Relaxed structures: Fm-3m Au(111) on Fd-3m ZrMo2(110)

11 cells of Au(111) on 2 of ZrMo2(110), with [2-31] along [001]; the film is strained by +3.8% and −2.6% in the plane and −0.8% along its normal. The learned potential PET-MAD placed the film on the substrate, for up to three pairs of terminations. DFT then relaxed up to 6 Å on each side of the interface, with the rest of the substrate held and the rest of the film rigid, and the same atoms of each slab alone.

The interface (Au55Mo40Zr20), relaxed in r2SCAN+rVV10:
115
Lattice="0 7.587 0 -10.7296 0 0 0 0 38.4" pbc="T T F"
Mo -8.034 2.821 7.381
Mo -2.67 2.821 7.381
Mo -10.719 6.656 7.374
Mo -5.354 6.656 7.374
Mo -9.381 0.944 8.459
Mo -6.699 0.945 8.461
Mo -4.016 0.944 8.459
Mo -1.335 0.945 8.461
Zr -10.724 3.804 8.548
Zr -5.359 3.804 8.548
Zr -8.04 5.68 8.546
Zr -2.676 5.68 8.546
Mo -8.042 2.862 9.819
Mo -2.678 2.862 9.819
Mo -10.724 6.621 9.82
Mo -5.359 6.621 9.82
Zr -8.046 0.004 11.131
Zr -2.681 0.004 11.131
Zr -10.728 1.896 11.134
Zr -5.363 1.896 11.134
Mo -9.386 4.742 11.159
Mo -6.703 4.742 11.158
Mo -4.021 4.742 11.159
Mo -1.338 4.742 11.158
Mo -8.047 2.845 12.473
Mo -2.682 2.845 12.473
Mo -5.365 6.639 12.473
Mo 0 6.639 12.473
Mo -9.388 0.948 13.815
Mo -6.706 0.948 13.815
Mo -4.024 0.948 13.815
Mo -1.341 0.948 13.815
Zr -5.365 3.793 13.815
Zr 0 3.793 13.815
Zr -8.047 5.69 13.815
Zr -2.682 5.69 13.815
Mo -8.043 2.857 15.132
Mo -2.679 2.858 15.136
Mo -5.369 6.626 15.125
Mo 0 6.624 15.136
Zr -8.051 0.005 16.5
Zr -2.676 0.012 16.492
Zr -10.725 1.872 16.495
Zr -5.358 1.899 16.502
Mo -9.387 4.736 16.537
Mo -6.704 4.744 16.541
Mo -4.021 4.745 16.545
Mo -1.34 4.734 16.529
Mo -8.042 2.842 17.813
Mo -2.681 2.861 17.843
Mo -10.727 6.607 17.84
Mo -5.356 6.651 17.794
Mo -9.39 0.915 19.136
Mo -6.712 0.948 19.112
Mo -1.336 0.911 19.115
Mo -3.994 0.98 19.095
Zr -10.709 3.688 19.183
Zr -5.347 3.773 19.249
Zr -8.066 5.729 19.236
Zr -2.676 5.74 19.201
Au -8.001 2.923 20.537
Au -5.376 6.566 20.491
Au -2.487 2.999 20.617
Au -0.081 6.435 20.61
Au -5.284 1.821 21.41
Au -8.062 0.122 21.473
Au -2.7 0.106 21.451
Au -0.036 1.612 21.521
Au -3.746 4.968 21.849
Au -9.917 4.294 21.894
Au -6.935 4.94 21.909
Au -3.353 2.518 23.49
Au -4.296 7.363 23.805
Au -1.39 0.476 23.882
Au -9.169 1.195 23.864
Au -10.118 6.118 23.916
Au -6.252 1.833 23.954
Au -0.539 3.162 23.977
Au -2.22 5.35 24.02
Au -7.184 6.737 23.982
Au -8.234 3.867 24.058
Au -5.252 4.55 24.086
Au -10.454 0.066 26.299
Au -7.528 0.756 26.299
Au -4.602 1.446 26.299
Au -1.675 2.135 26.299
Au -9.479 2.825 26.299
Au -6.553 3.515 26.299
Au -3.626 4.204 26.299
Au -0.7 4.894 26.299
Au -8.503 5.584 26.299
Au -5.577 6.274 26.299
Au -2.651 6.963 26.299
Au -5.894 0.307 28.648
Au -2.968 0.997 28.648
Au -0.042 1.686 28.648
Au -7.845 2.376 28.648
Au -4.919 3.066 28.648
Au -1.992 3.756 28.648
Au -9.796 4.445 28.648
Au -6.87 5.135 28.648
Au -3.943 5.825 28.648
Au -1.017 6.514 28.648
Au -8.82 7.204 28.648
Au -1.335 0.555 31.05
Au -9.139 1.244 31.05
Au -6.212 1.934 31.05
Au -3.286 2.624 31.05
Au -0.36 3.314 31.05
Au -8.163 4.003 31.05
Au -5.237 4.693 31.05
Au -2.311 5.383 31.05
Au -10.114 6.072 31.05
Au -7.188 6.762 31.05
Au -4.261 7.452 31.05

The strained slab of Fm-3m Au(111) alone (Au55), relaxed in r2SCAN+rVV10:
55
Lattice="0 7.587 0 -10.7296 0 0 0 0 23.04" pbc="T T F"
Au -5.893 0.111 6.814
Au -2.969 0.799 6.812
Au -0.044 1.486 6.814
Au -7.845 2.179 6.815
Au -4.917 2.87 6.814
Au -1.992 3.558 6.811
Au -9.797 4.246 6.815
Au -6.867 4.939 6.815
Au -3.942 5.629 6.811
Au -1.019 6.316 6.812
Au -8.819 7.007 6.815
Au -1.329 0.408 9.19
Au -9.132 1.099 9.19
Au -6.204 1.789 9.19
Au -3.278 2.479 9.189
Au -0.354 3.167 9.19
Au -8.156 3.857 9.19
Au -5.229 4.549 9.19
Au -2.304 5.237 9.189
Au -10.108 5.926 9.189
Au -7.18 6.617 9.19
Au -4.254 7.307 9.19
Au -10.419 0.019 11.523
Au -7.492 0.708 11.523
Au -4.566 1.398 11.523
Au -1.64 2.088 11.523
Au -9.443 2.778 11.523
Au -6.517 3.467 11.523
Au -3.591 4.157 11.523
Au -0.664 4.847 11.523
Au -8.468 5.537 11.523
Au -5.542 6.226 11.523
Au -2.615 6.916 11.523
Au -5.859 0.26 13.871
Au -2.932 0.949 13.871
Au -0.006 1.639 13.871
Au -7.809 2.329 13.871
Au -4.883 3.018 13.871
Au -1.957 3.708 13.871
Au -9.76 4.398 13.871
Au -6.834 5.088 13.871
Au -3.908 5.777 13.871
Au -0.982 6.467 13.871
Au -8.785 7.157 13.871
Au -1.3 0.507 16.274
Au -9.103 1.197 16.274
Au -6.177 1.887 16.274
Au -3.25 2.577 16.274
Au -0.324 3.266 16.274
Au -8.128 3.956 16.274
Au -5.201 4.646 16.274
Au -2.275 5.335 16.274
Au -10.079 6.025 16.274
Au -7.152 6.715 16.274
Au -4.226 7.405 16.274

The interface (Au55Mo40Zr20), relaxed in r2SCAN+rVV10:
115
Lattice="0 7.587 0 -10.7296 0 0 0 0 38.4" pbc="T T F"
Mo -8.042 2.633 7.288
Mo -2.677 2.633 7.288
Mo -9.425 0.791 8.312
Mo -6.654 0.793 8.31
Mo -4.06 0.791 8.312
Mo -1.289 0.793 8.31
Zr -10.726 3.604 8.346
Zr -5.361 3.604 8.346
Zr -8.041 5.555 8.345
Zr -2.676 5.555 8.345
Mo -10.72 6.591 9.469
Mo -5.356 6.591 9.469
Mo -8.043 2.785 9.674
Mo -2.678 2.785 9.674
Mo -9.4 4.748 10.928
Mo -6.687 4.749 10.928
Mo -4.036 4.748 10.928
Mo -1.322 4.749 10.928
Zr -8.044 7.565 10.908
Zr -2.68 7.565 10.908
Zr -10.729 1.856 10.952
Zr -5.364 1.856 10.952
Mo -8.046 2.861 12.279
Mo -2.681 2.861 12.279
Mo -5.365 6.625 12.275
Mo 0 6.625 12.275
Mo -9.388 0.948 13.597
Mo -6.706 0.948 13.597
Mo -4.024 0.948 13.597
Mo -1.341 0.948 13.597
Zr -5.365 3.793 13.597
Zr 0 3.793 13.597
Zr -8.047 5.69 13.597
Zr -2.682 5.69 13.597
Mo -8.049 2.849 14.933
Mo -2.682 2.849 14.937
Mo -5.363 6.631 14.909
Mo -0.001 6.632 14.912
Zr -8.049 0.001 16.281
Zr -2.679 0.002 16.281
Zr -5.361 1.893 16.282
Zr -0.006 1.894 16.287
Mo -9.395 4.745 16.295
Mo -6.706 4.74 16.295
Mo -4.021 4.737 16.299
Mo -1.343 4.74 16.307
Mo -5.361 6.674 17.549
Mo -8.04 2.871 17.596
Mo -2.678 2.862 17.622
Mo -10.728 6.679 17.568
Mo -6.676 0.839 18.931
Mo -1.314 0.839 18.947
Mo -9.376 0.891 18.941
Mo -4.014 0.888 18.944
Zr -5.369 3.689 18.984
Zr -0.012 3.693 18.992
Zr -8.041 5.639 18.992
Zr -2.677 5.64 18.977
Mo -7.995 2.624 20.138
Mo -2.626 2.567 20.227
Au -5.265 6.437 20.27
Au -10.586 6.454 20.303
Au -5.387 1.652 21.289
Au -0.009 1.664 21.29
Au -2.726 7.525 21.28
Au -8.008 7.553 21.3
Au -1.525 4.736 21.518
Au -4.195 4.312 21.624
Au -6.905 4.764 21.563
Au -9.561 4.316 21.659
Au -7.778 2.38 22.887
Au -2.203 2.447 23.102
Au -1.05 7.499 23.527
Au -6.428 0.334 23.841
Au -3.736 0.192 23.886
Au -4.885 2.751 23.896
Au -5.548 5.408 23.925
Au -9.1 7.358 23.898
Au -0.222 4.954 24.019
Au -2.885 5.118 23.982
Au -10.276 2.291 24.064
Au -8.197 4.761 24.096
Au -10.572 0.507 26.351
Au -2.769 1.196 26.351
Au -5.695 1.886 26.351
Au -8.621 2.576 26.351
Au -0.818 3.265 26.351
Au -3.744 3.955 26.351
Au -6.671 4.645 26.351
Au -9.597 5.335 26.351
Au -1.793 6.024 26.351
Au -4.72 6.714 26.351
Au -7.646 7.404 26.351
Au -6.012 0.266 28.699
Au -8.938 0.956 28.699
Au -1.135 1.645 28.699
Au -4.061 2.335 28.699
Au -6.988 3.025 28.699
Au -9.914 3.714 28.699
Au -2.111 4.404 28.699
Au -5.037 5.094 28.699
Au -7.963 5.784 28.699
Au -0.16 6.473 28.699
Au -3.086 7.163 28.699
Au -1.453 0.018 31.102
Au -4.38 0.708 31.102
Au -7.306 1.397 31.102
Au -10.232 2.087 31.102
Au -2.429 2.777 31.102
Au -5.355 3.467 31.102
Au -8.281 4.156 31.102
Au -0.478 4.846 31.102
Au -3.404 5.536 31.102
Au -6.33 6.226 31.102
Au -9.257 6.915 31.102

The interface (Au55Mo40Zr20), relaxed in r2SCAN+rVV10:
115
Lattice="0 7.587 0 -10.7296 0 0 0 0 38.4" pbc="T T F"
Zr -10.723 1.972 7.578
Zr -5.358 1.972 7.578
Mo -9.369 4.738 7.599
Mo -4.004 4.738 7.599
Mo -6.684 4.755 7.615
Mo -1.319 4.755 7.615
Zr -8.042 7.522 7.578
Zr -2.677 7.522 7.578
Mo -8.041 2.867 8.683
Mo -2.676 2.867 8.683
Mo -10.722 6.629 8.69
Mo -5.357 6.629 8.69
Mo -9.388 0.947 10.063
Mo -4.023 0.947 10.063
Mo -6.705 0.954 10.063
Mo -1.34 0.954 10.063
Zr -10.727 3.812 10.125
Zr -5.362 3.812 10.125
Zr -8.046 5.678 10.124
Zr -2.681 5.678 10.124
Mo -8.048 2.834 11.436
Mo -2.683 2.834 11.436
Mo -5.364 6.649 11.439
Mo 0.001 6.649 11.439
Zr -8.047 0 12.763
Zr -2.682 0 12.763
Zr -5.365 1.897 12.763
Zr 0 1.897 12.763
Mo -9.388 4.742 12.763
Mo -6.706 4.742 12.763
Mo -4.024 4.742 12.763
Mo -1.341 4.742 12.763
Mo -8.047 2.845 14.104
Mo -2.682 2.845 14.104
Mo -5.365 6.639 14.104
Mo 0 6.639 14.104
Mo -9.389 0.949 15.413
Mo -6.703 0.947 15.427
Mo -1.35 0.954 15.431
Zr -5.359 3.791 15.441
Zr -0.005 3.785 15.437
Zr -8.048 5.688 15.431
Zr -2.689 5.684 15.443
Mo -4.022 0.952 15.453
Mo -8.051 2.83 16.776
Mo -2.687 2.838 16.816
Mo -5.366 6.641 16.786
Mo -0.005 6.637 16.752
Zr -8.047 0.037 18.091
Zr -2.688 0.035 18.132
Zr -0.012 1.839 18.09
Zr -5.371 1.875 18.132
Mo -9.397 4.731 18.107
Mo -6.741 4.739 18.073
Mo -4.023 4.728 18.119
Mo -1.324 4.721 18.093
Mo -0.008 6.646 19.216
Mo -8.051 2.849 19.28
Mo -5.401 6.532 19.317
Mo -2.659 2.991 19.442
Au -10.676 3.556 20.386
Au -5.564 3.747 20.383
Au -8.085 5.806 20.376
Au -2.512 5.754 20.369
Au -4.046 0.996 20.704
Au -9.407 0.896 20.883
Au -6.724 0.87 20.869
Au -1.363 0.971 20.917
Au -0.012 5.901 21.742
Au -8.081 3.5 21.906
Au -4.775 6.064 21.878
Au -3.388 3.604 22.071
Au -7.842 1.234 23.493
Au -4.957 1.19 23.455
Au -10.171 2.708 23.51
Au -5.841 3.807 23.464
Au -2.155 1.859 23.646
Au -0.067 0.035 23.738
Au -1.368 4.627 23.71
Au -6.613 6.425 23.695
Au -9.056 5.316 23.768
Au -3.008 6.776 23.755
Au -6.392 0.207 26.011
Au -3.466 0.896 26.011
Au -0.54 1.586 26.011
Au -8.343 2.276 26.011
Au -5.417 2.966 26.011
Au -2.49 3.655 26.011
Au -10.294 4.345 26.011
Au -7.368 5.035 26.011
Au -4.441 5.724 26.011
Au -1.515 6.414 26.011
Au -9.319 7.104 26.011
Au -1.832 0.447 28.359
Au -9.636 1.137 28.359
Au -6.709 1.827 28.359
Au -3.783 2.517 28.359
Au -0.857 3.206 28.359
Au -8.66 3.896 28.359
Au -5.734 4.586 28.359
Au -2.808 5.276 28.359
Au -10.611 5.965 28.359
Au -7.685 6.655 28.359
Au -4.758 7.345 28.359
Au -0.2 0.006 30.762
Au -8.003 0.695 30.762
Au -5.077 1.385 30.762
Au -2.15 2.075 30.762
Au -9.954 2.764 30.762
Au -7.027 3.454 30.762
Au -4.101 4.144 30.762
Au -1.175 4.834 30.762
Au -8.978 5.523 30.762
Au -6.052 6.213 30.762
Au -3.126 6.903 30.762
